Relaxed surfaces of SiPt3 (I4/mcm)

Miller indices refer to the conventional cell with roughly a = 5.5 Å, c = 7.9 Å. A slab's termination, or an adsorbate's site, needn't be the most stable one. Unless it was free, the lattice is the bulk crystal's, which may come from another functional.

A (101) slab (18 Pt and 6 Si atoms), relaxed in r2SCAN with the first 8 atoms held:
24
Lattice="5.4911 0 0 -2.7456 4.7762 0 0 0 26.0719" pbc="T T F"
Pt 1.751 2.626 11.603
Si 0 0.021 11.913
Pt 2.746 0.021 11.913
Pt -0.995 2.191 12.222
Pt 0.995 1.048 13.85
Si 0 3.219 14.159
Pt 2.746 3.219 14.159
Pt 3.74 0.613 14.469
Pt 4.337 1.242 7.295
Si 0.016 3.224 7.335
Pt 2.381 3.158 7.42
Pt 1.524 0.451 7.481
Si 2.482 1.673 9.353
Pt 0.847 4.34 9.401
Pt 0.08 1.502 9.762
Pt -1.759 3.649 9.956
Pt -0.986 4.366 16.116
Pt -0.08 1.738 16.31
Si 3.009 1.567 16.719
Pt 1.899 3.676 16.671
Pt -1.524 2.788 18.59
Si 5.475 0.015 18.737
Pt 3.11 0.082 18.652
Pt 1.154 1.997 18.776

A (211) slab (30 Pt and 10 Si atoms), relaxed in r2SCAN with the first 14 atoms held:
40
Lattice="5.5091 0 0 -2.7007 9.1302 0 0 0 24.7626" pbc="T T F"
Pt 3.185 6.31 10.463
Pt 4.159 2.088 10.624
Si 0.054 6.653 10.624
Si 0.018 0.016 11.796
Pt 1.422 4.581 11.796
Pt 2.396 0.36 11.957
Pt 4.177 4.354 12.28
Pt 1.44 7.302 12.483
Pt 0.413 2.166 12.806
Si 2.79 2.509 12.967
Pt -1.314 7.074 12.967
Pt 4.159 0.437 14.138
Si 0.054 5.002 14.138
Pt 2.432 5.346 14.3
Pt 4.013 3.803 7.363
Si 0.167 8.175 7.422
Pt 2.479 8.783 7.428
Pt 1.346 3.645 7.51
Pt -1.406 6.532 7.737
Pt 2.973 1.319 7.988
Si -0.17 1.916 8.128
Pt 1.364 6.264 8.3
Si 2.775 4.141 9.393
Pt -1.26 8.68 9.511
Pt -0.296 4.525 9.683
Pt 1.46 8.531 9.965
Pt 1.378 2.286 10.064
Pt 1.431 0.239 14.699
Pt 4.157 3.124 14.797
Pt 0.404 7.13 15.08
Pt 1.367 2.975 15.252
Si 2.842 7.515 15.37
Pt -1.256 5.391 16.462
Si 2.979 0.609 16.635
Pt -0.164 1.206 16.775
Pt 1.514 5.123 17.026
Pt 3.137 2.872 17.334
Si -0.059 3.48 17.34
Pt -1.238 8.011 17.252
Pt 1.604 7.853 17.4

A (112) slab (24 Pt and 8 Si atoms), relaxed in r2SCAN with the first 12 atoms held:
32
Lattice="5.5091 0 0 0 7.7656 0 0 0 25.238" pbc="T T F"
Pt 4.159 0 11.242
Pt 4.159 3.883 11.242
Pt 1.404 4.418 11.242
Pt 1.404 7.231 11.242
Pt 0.413 1.941 12.24
Si 2.79 1.941 12.619
Si 2.79 5.824 12.619
Pt 5.168 5.824 12.998
Pt 1.422 0 13.996
Pt 4.177 0.535 13.996
Pt 4.177 3.348 13.996
Pt 1.422 3.883 13.996
Si 2.553 1.941 7.513
Pt 5.372 5.824 7.989
Pt 1.388 0.152 8.471
Pt 4.174 0.491 8.481
Pt 4.174 3.392 8.481
Pt 1.388 3.731 8.471
Pt 2.996 5.824 9.33
Si 0.136 1.941 9.683
Si 5.22 5.824 10.245
Pt 2.486 1.941 10.29
Pt 3.095 5.824 14.948
Si 0.361 1.941 14.993
Si 5.445 5.824 15.555
Pt 2.585 1.941 15.907
Pt 4.193 4.035 16.767
Pt 1.407 4.374 16.757
Pt 1.407 7.275 16.757
Pt 4.193 7.614 16.767
Pt 0.209 1.941 17.249
Si 3.028 5.824 17.725

A (110) slab (18 Pt and 6 Si atoms), relaxed in r2SCAN with the first 10 atoms held:
24
Lattice="5.5091 0 0 -0.0359 5.509 0 0 0 25.8684" pbc="T T F"
Pt 4.123 1.377 10.993
Pt 1.35 4.132 10.993
Pt 1.368 1.377 11.528
Si 2.755 0 12.934
Si -0.018 2.754 12.934
Pt 3.114 3.134 12.934
Pt 5.096 5.13 12.934
Pt 1.368 1.377 14.341
Pt 4.123 1.377 14.876
Pt 1.35 4.132 14.876
Pt 4.123 1.377 7.471
Pt 4.105 4.132 7.633
Si 2.877 0.109 9.012
Pt 0.554 0.246 9.005
Pt 2.183 2.509 9.005
Si 5.368 2.645 9.012
Pt 4.105 4.132 10.452
Pt 4.105 4.132 15.417
Si 2.877 0.109 16.856
Pt 0.554 0.246 16.863
Pt 2.183 2.509 16.863
Si 5.368 2.645 16.856
Pt 4.105 4.132 18.235
Pt 4.123 1.377 18.398
